Rb3K3OSe2 (Fmm2)

This crystal was modelled from Cs6OTe2 (Fm-3m; itself a constructed crystal) by replacing Cs by Rb, then replacing 50% of the Rb by K in an ordered pattern, then replacing Te by Se.

Method
The geometry is from r2SCAN (our DFT code, 500 eV cutoff) under symmetry constraints. Values from the hybrid HSE06 (our DFT code) and PBEsol (our DFT code) follow a separate relaxation.

Computing times, on virtual CPUs of a shared AMD EPYC server
Method | k-points | One run
r2SCAN (our DFT code) | 4×4×4 | 75 s on 1 CPU
PBEsol (our DFT code) | 4×4×4 | 43 s on 1 CPU
r2SCAN+D3(BJ)-ATM (our DFT code) | 4×4×4 | 40 s on 1 CPU
DD-RSH-CAM (our DFT code) | 3×3×3 | 2.8 min on 1 CPU
HSE06 (our DFT code) | 2×2×2 | 54 s on 1 CPU
One run is the wall time to compute the 9-atom cell from scratch, at fixed geometry with those k-points, plus any analysis of its bands, orbitals and charges, which differs between methods. One run of DD-RSH-CAM (our DFT code) leaves out the run for its permittivity. Semilocal runs correct the energies, forces and stresses of HSE06 (our DFT code) for a coarse k-mesh, and a single run's time leaves them out.

A machine-learned potential finds that this structure, once disturbed, distorts and gains at least 35 meV per atom. The HSE06 k-mesh is coarse, which can put its gap about 0.05 eV off.

Structure
data_Rb3K3OSe2
_symmetry_space_group_name_H-M 'Fmm2'
_symmetry_Int_Tables_number 42
_cell_length_a 10.284
_cell_length_b 10.518
_cell_length_c 10.417
_cell_angle_alpha 90
_cell_angle_beta 90
_cell_angle_gamma 90
loop_
_atom_site_label
_atom_site_fract_x
_atom_site_fract_y
_atom_site_fract_z
O1 0 0 0.0024
Se1 0.25 0.25 0.2511
Rb1 0.2503 0 0.4997
K1 0 0 0.2385
Rb2 0 0 0.7546
K2 0 0.2351 0.0015

Properties
Method | Band gap (eV) | Formation energy (eV/atom) | Volume per atom (Å³) | Harmonic-mean electron mass (m_e)
r2SCAN | 1.87 | −1.183 | 31.30 | 0.339
HSE06 | 2.15 | −1.033 | 32.08 | 0.324
PBEsol | 1.40 | −1.014 | 30.55 | 0.272

In r2SCAN the gap is direct; the valence edge is mainly Se p; the conduction edge is mainly Rb s and K s. The hybrid DD-RSH-CAM in our DFT code disagrees on the band gap, giving 3.17 eV. LDA in the program VASP disagrees on the volume per atom, giving 28.30 Å³.

Stability
At 0 K, r2SCAN finds it unstable, with imaginary vibration at the zone centre (down to 29i cm⁻¹).